Relaxed structures from a DFT study of these cases:
- the reaction C5H15N2OSi* + H* → C5H16N2OSi at a full inhibitor layer of tris(dimethylamino)(methyl)silane (bound by SiMe(NMe2)3 + H* → SiC5H15N2* + C2H7N; 1.8 per nm²) on amorphous Al2O3 with 7.2 OH per nm²
- the reaction C5H15N2Si* + H* → CH4 + C4H12N2Si* at a full inhibitor layer of tris(dimethylamino)(methyl)silane (bound by SiMe(NMe2)3 + H* → SiC5H15N2* + C2H7N; 1.8 per nm²) on amorphous Al2O3 with 7.2 OH per nm²

They can include metastable forms and reference structures, such as a clean host or a free molecule. Learned potentials proposed many of the starting structures, and made any amorphous part.

A slab (Al36C10H42N4O61Si2), relaxed in r2SCAN+rVV10 with the first 52 atoms held:
155
Lattice="10.3634 0 0 -0.0736 10.699 0 0 0 30" pbc="T T F"
H 0.559 4.656 6
H 9.607 0.713 6.199
H 5.632 10.403 6.731
O 0.467 5.129 6.829
O 9.748 10.666 6.761
H 9.216 6.821 7.071
O 5.081 10.394 7.52
H 5.85 3.325 7.611
H 1.074 0.032 7.696
O 8.667 6.339 7.703
O 9.895 2.857 7.856
O 7.309 9.059 7.923
O 7.394 1.112 8.008
O 5.21 2.731 8.013
O 2.407 3.369 8.13
Al 9.449 4.684 8.081
Al 1.776 5.05 8.104
O 2.843 6.349 8.106
Al 8.641 10.293 8.097
O 1.708 0.529 8.281
Al 1.059 2.227 8.485
Al 5.694 1.061 8.626
O 7.882 4.029 8.639
O 9.609 8.793 8.656
Al 8.473 2.212 8.85
Al 5.698 9.097 8.78
Al 8.071 7.672 8.858
O 3.776 9.044 9.201
Al 3.864 3.176 9.336
O 0.419 4.942 9.326
O 9.387 0.712 9.424
Al 3.141 7.388 9.432
O 4.031 1.361 9.509
O 6.329 7.542 9.528
Al 2.936 10.63 9.5
O 5.972 10.427 9.972
Al 6.879 4.149 10.114
O 0.801 2.328 10.245
O 5.134 4.168 10.174
Al 10.305 8.272 10.16
O 1.593 7.613 10.329
O 9.011 7.104 10.36
O 7.605 2.534 10.503
O 2.728 4.054 10.619
Al 0.226 0.58 10.739
O 4.096 6.629 10.674
Al 0.954 4.024 10.781
O 1.936 10.629 10.955
O 7.274 5.504 11.122
Al 5.875 6.843 11.183
O 9.971 9.604 11.252
Al 4.009 4.947 11.604
Al 5.895 10.129 11.647
Al 8.893 5.933 11.697
O 10.048 4.536 11.951
Al 8.023 1.811 12.083
Al 1.985 7.265 12.083
O 9.757 1.336 12.215
O 6.36 8.444 12.188
O 4.392 10.531 12.51
O 6.934 0.528 12.565
O 2.475 5.648 12.572
O 5.233 5.965 12.619
O 0.253 7.413 12.646
Al 2.55 10.382 12.691
O 4.52 3.557 12.766
Al 10.087 9.12 12.895
O 2.722 8.531 13.067
O 7.637 3.108 13.19
O 2.302 1.419 13.327
O 8.6 5.918 13.506
O 0.874 10.217 13.536
Al 0.403 1.198 13.713
Al 3.486 2.587 13.817
Al 6.011 3.311 13.789
Al 9.659 4.347 13.802
Al 7.054 8.502 13.86
O 8.8 8.612 13.947
Al 5.281 0.189 14.089
Al 2.258 5.367 14.32
Al 5.119 6.137 14.323
O 0.292 2.901 14.376
Al 9.94 7.02 14.43
O 5.049 1.889 14.502
O 0.532 5.495 14.514
H 1.24 3.253 14.674
O 2.617 3.74 14.787
O 6.486 7.138 14.799
O 6.598 9.979 14.792
O 9.413 0.906 14.94
O 6.034 4.704 14.915
O 3.49 6.582 14.878
O 3.851 9.943 14.949
Al 2.815 8.34 14.958
Al 7.629 5.619 15.096
O 0.949 8.02 15.139
O 8.647 4.136 15.34
Al 8.022 10.664 15.645
Al 9.172 2.511 15.842
O 8.851 6.742 15.932
H 3.823 10.292 15.919
H 0.896 8.1 16.103
O 7.591 1.583 16.326
H 8.563 7.592 16.322
H 2.707 1.808 16.528
H 1.702 0.346 16.614
O 2.748 8.423 16.749
O 8.456 9.445 16.807
H 5.597 8.483 16.901
C 2.447 0.944 17.149
H 7.031 1.808 17.071
H 1.579 4.296 17.181
O 10.108 2.548 17.289
H 1.211 6.024 17.33
N 3.639 0.137 17.438
H 4.899 1.811 17.458
H 9.096 9.672 17.483
H 5.5 6.922 17.729
H 6.636 4.573 17.799
C 1.389 5.097 17.895
H 8.214 5.403 17.897
C 5.633 8.006 17.881
C 4.654 0.95 18.094
H 1.972 1.331 18.056
Si 3.205 9.208 18.067
H 5.551 0.354 18.276
H 6.638 8.175 18.283
C 7.489 4.81 18.457
H 2.301 5.258 18.491
Si 9.798 3.263 18.708
N 0.254 4.771 18.73
N 4.622 8.555 18.765
H 0.946 9.726 18.875
N 8.121 3.613 18.97
H 4.31 1.346 19.061
H 10.066 6.744 19.228
H 7.096 5.439 19.27
C 1.847 9.315 19.337
H 6.294 2.635 19.361
C -0.034 5.788 19.71
H 1.597 8.331 19.736
C 7.25 2.866 19.85
H 9.902 1.104 19.988
H 1.058 1.987 20.039
C 10.335 2.104 20.075
C 4.734 8.065 20.121
H 7.707 1.923 20.15
H 4.647 6.968 20.171
H 2.1 9.968 20.175
H 9.488 5.49 20.339
H 0.828 5.981 20.367
H 5.706 8.336 20.552
H 7.005 3.429 20.763
H 3.958 8.492 20.756
H 10.084 2.494 21.065

A slab (Al36C5H26N2O60Si), relaxed in r2SCAN+rVV10 with the first 52 atoms held:
130
Lattice="10.3634 0 0 -0.0736 10.699 0 0 0 30" pbc="T T F"
H 0.559 4.656 6
H 9.607 0.713 6.199
H 5.632 10.403 6.731
O 0.467 5.129 6.829
O 9.748 10.666 6.761
H 9.216 6.821 7.071
O 5.081 10.394 7.52
H 5.85 3.325 7.611
H 1.074 0.032 7.696
O 8.667 6.339 7.703
O 9.895 2.857 7.856
O 7.309 9.059 7.923
O 7.394 1.112 8.008
O 5.21 2.731 8.013
O 2.407 3.369 8.13
Al 9.449 4.684 8.081
Al 1.776 5.05 8.104
O 2.843 6.349 8.106
Al 8.641 10.293 8.097
O 1.708 0.529 8.281
Al 1.059 2.227 8.485
Al 5.694 1.061 8.626
O 7.882 4.029 8.639
O 9.609 8.793 8.656
Al 8.473 2.212 8.85
Al 5.698 9.097 8.78
Al 8.071 7.672 8.858
O 3.776 9.044 9.201
Al 3.864 3.176 9.336
O 0.419 4.942 9.326
O 9.387 0.712 9.424
Al 3.141 7.388 9.432
O 4.031 1.361 9.509
O 6.329 7.542 9.528
Al 2.936 10.63 9.5
O 5.972 10.427 9.972
Al 6.879 4.149 10.114
O 0.801 2.328 10.245
O 5.134 4.168 10.174
Al 10.305 8.272 10.16
O 1.593 7.613 10.329
O 9.011 7.104 10.36
O 7.605 2.534 10.503
O 2.728 4.054 10.619
Al 0.226 0.58 10.739
O 4.096 6.629 10.674
Al 0.954 4.024 10.781
O 1.936 10.629 10.955
O 7.274 5.504 11.122
Al 5.875 6.843 11.183
O 9.971 9.604 11.252
Al 4.009 4.947 11.604
Al 8.883 5.934 11.699
Al 5.949 10.139 11.685
O 10.09 4.576 11.979
Al 1.965 7.243 12.045
Al 8.072 1.756 12.061
O 9.843 1.39 12.203
O 6.332 8.405 12.191
O 7.341 0.243 12.389
O 2.48 5.653 12.592
O 5.22 5.955 12.615
O 4.461 10.573 12.632
O 0.289 7.47 12.71
Al 2.578 10.416 12.661
O 4.497 3.552 12.812
O 2.766 8.542 12.9
Al 10.057 9.167 12.891
O 7.531 2.939 13.219
O 2.296 1.428 13.327
O 8.66 5.962 13.504
O 0.897 10.204 13.558
Al 0.428 1.215 13.708
Al 9.787 4.45 13.839
Al 7.059 8.575 13.839
Al 3.469 2.583 13.86
Al 5.968 3.242 13.861
O 8.829 8.645 14.009
Al 2.311 5.375 14.34
Al 5.159 6.159 14.31
Al 5.002 0.06 14.399
O 0.325 2.938 14.391
Al 9.985 7.114 14.505
O 4.963 1.838 14.58
O 0.609 5.608 14.596
H 1.276 3.265 14.734
Al 2.846 8.35 14.678
O 2.621 3.755 14.834
O 6.518 7.168 14.767
O 6.532 10.033 14.773
O 9.406 0.913 14.882
O 6.052 4.72 14.908
O 3.506 6.647 14.888
Al 7.652 5.649 15.047
O 3.679 9.777 15.117
O 8.683 4.176 15.269
O 1.105 8.121 15.297
Al 8.032 0.05 15.614
H 0.792 8.982 15.609
Al 9.145 2.522 15.743
O 8.856 6.759 15.949
O 7.551 1.664 16.289
H 8.538 7.595 16.344
O 8.419 9.516 16.76
H 7.422 1.908 17.245
O 10.013 2.535 17.24
H 8.936 9.766 17.528
H 0.931 4.623 17.57
H 7.821 4.656 17.803
H 6.197 3.942 17.934
H 0.232 6.077 18.295
C 7.15 4.091 18.454
C 0.691 5.103 18.518
N 7.761 2.807 18.803
Si 9.533 2.76 18.757
H 1.629 5.29 19.062
N 10.159 4.264 19.284
H 6.963 4.706 19.345
H 5.95 1.958 19.456
H 9.565 0.397 19.574
H 0.773 1.189 19.708
C 10.062 1.336 19.837
C 6.974 2.11 19.813
H 7.401 1.131 20.027
H 9.266 5.802 20.424
C 9.767 4.831 20.552
H 6.911 2.672 20.757
H 9.877 1.516 20.899
H 9.073 4.168 21.075
H 0.268 4.993 21.213

A molecule (C5H16N2OSi), relaxed in r2SCAN+rVV10:
25
C5H16N2OSi
O -0.372 -0.04 -2.253
H 0.315 -0.024 -2.921
Si 0.134 -0.315 -0.703
C 1.174 -1.863 -0.656
H 1.444 -2.146 0.363
H 2.098 -1.783 -1.235
H 0.592 -2.685 -1.079
C 2.357 0.887 0.556
N 1.051 0.975 -0.054
C 0.456 2.291 0.068
H 3.055 1.605 0.104
H 2.317 1.108 1.633
H 2.777 -0.11 0.435
H 1.09 3.055 -0.401
H 0.315 2.577 1.12
H -0.519 2.313 -0.42
C -1.408 -0.298 1.575
N -1.355 -0.416 0.135
C -2.564 -0.979 -0.431
H -1.549 -1.271 2.069
H -2.241 0.348 1.883
H -0.484 0.143 1.954
H -2.767 -1.989 -0.045
H -3.432 -0.355 -0.183
H -2.485 -1.03 -1.515

A slab (Al36C9H38N4O61Si2), relaxed in r2SCAN+rVV10 with the first 52 atoms held:
150
Lattice="10.3634 0 0 -0.0736 10.699 0 0 0 30" pbc="T T F"
H 0.559 4.656 6
H 9.607 0.713 6.199
H 5.632 10.403 6.731
O 0.467 5.129 6.829
O 9.748 10.666 6.761
H 9.216 6.821 7.071
O 5.081 10.394 7.52
H 5.85 3.325 7.611
H 1.074 0.032 7.696
O 8.667 6.339 7.703
O 9.895 2.857 7.856
O 7.309 9.059 7.923
O 7.394 1.112 8.008
O 5.21 2.731 8.013
O 2.407 3.369 8.13
Al 9.449 4.684 8.081
Al 1.776 5.05 8.104
O 2.843 6.349 8.106
Al 8.641 10.293 8.097
O 1.708 0.529 8.281
Al 1.059 2.227 8.485
Al 5.694 1.061 8.626
O 7.882 4.029 8.639
O 9.609 8.793 8.656
Al 8.473 2.212 8.85
Al 5.698 9.097 8.78
Al 8.071 7.672 8.858
O 3.776 9.044 9.201
Al 3.864 3.176 9.336
O 0.419 4.942 9.326
O 9.387 0.712 9.424
Al 3.141 7.388 9.432
O 4.031 1.361 9.509
O 6.329 7.542 9.528
Al 2.936 10.63 9.5
O 5.972 10.427 9.972
Al 6.879 4.149 10.114
O 0.801 2.328 10.245
O 5.134 4.168 10.174
Al 10.305 8.272 10.16
O 1.593 7.613 10.329
O 9.011 7.104 10.36
O 7.605 2.534 10.503
O 2.728 4.054 10.619
Al 0.226 0.58 10.739
O 4.096 6.629 10.674
Al 0.954 4.024 10.781
O 1.936 10.629 10.955
O 7.274 5.504 11.122
Al 5.875 6.843 11.183
O 9.971 9.604 11.252
Al 4.009 4.947 11.604
Al 8.888 5.926 11.689
Al 5.91 10.146 11.673
O 10.045 4.535 11.946
Al 8.063 1.806 12.065
Al 1.989 7.271 12.086
O 9.799 1.35 12.217
O 6.341 8.43 12.175
O 7.072 0.468 12.497
O 2.466 5.647 12.56
O 5.229 5.953 12.611
O 4.413 10.51 12.626
O 0.269 7.432 12.664
Al 2.54 10.385 12.682
O 4.53 3.541 12.765
Al 10.071 9.13 12.895
O 2.731 8.534 13.099
O 7.654 3.092 13.186
O 2.321 1.4 13.339
O 8.596 5.922 13.492
O 0.872 10.21 13.545
Al 0.407 1.199 13.731
Al 3.499 2.58 13.825
Al 6.025 3.283 13.786
Al 9.646 4.336 13.796
Al 7.039 8.491 13.837
O 8.789 8.607 13.939
Al 5.19 0.137 14.258
Al 2.241 5.338 14.301
Al 5.113 6.11 14.312
O 0.289 2.903 14.377
Al 9.931 7.018 14.424
O 5.053 1.875 14.52
O 0.52 5.49 14.507
H 1.234 3.251 14.681
O 2.614 3.728 14.774
O 6.466 7.131 14.784
O 6.592 9.966 14.761
O 6.035 4.688 14.903
O 3.477 6.537 14.858
O 9.419 0.914 14.957
Al 2.78 8.257 14.954
Al 7.616 5.625 15.078
O 0.94 7.997 15.186
O 3.898 9.901 15.219
O 8.628 4.144 15.326
Al 8.023 10.64 15.6
H 2.393 1.083 15.785
Al 9.103 2.515 15.846
O 8.832 6.742 15.916
H 0.884 8.067 16.15
O 7.524 1.551 16.252
H 8.556 7.603 16.297
O 8.51 9.414 16.734
O 2.86 8.38 16.753
C 2.234 1.195 16.858
H 6.831 1.762 16.878
Si 3.782 9.681 16.929
H 1.208 0.885 17.09
H 2.307 2.258 17.106
O 9.922 2.604 17.343
H 2.023 5.557 17.256
H 9.221 9.62 17.344
H 0.29 5.891 17.404
H 5.009 7.272 17.46
N 3.214 0.412 17.583
H 6.681 7.837 17.71
N 5.196 9.333 17.804
H 8.533 5.415 17.973
C 1.198 5.688 17.975
C 5.638 7.964 18.02
H 5.641 0.6 18.434
H 7.007 10.247 18.369
H 7.58 4.054 18.578
H 1.447 6.577 18.57
C 5.94 10.287 18.604
Si 10.003 3.519 18.675
C 8.497 4.634 18.735
H 3.077 3.956 18.775
N 1.035 4.513 18.805
H 9.492 0.757 18.907
C 3.011 0.51 19.023
H 5.567 7.698 19.083
H 1.953 0.37 19.281
H 3.31 1.496 19.392
C 2.258 4.156 19.485
H 3.519 10.454 19.552
H 8.41 5.125 19.708
H 5.832 10.073 19.677
C 9.484 1.103 19.941
N 10.045 2.432 20.016
H 2.108 3.265 20.092
H 2.594 4.972 20.141
H 8.443 1.062 20.307
H 10.065 0.395 20.547
C 10.061 2.953 21.367
H 0.09 3.972 21.376
H 9.057 2.973 21.819
H 0.336 2.342 22.018
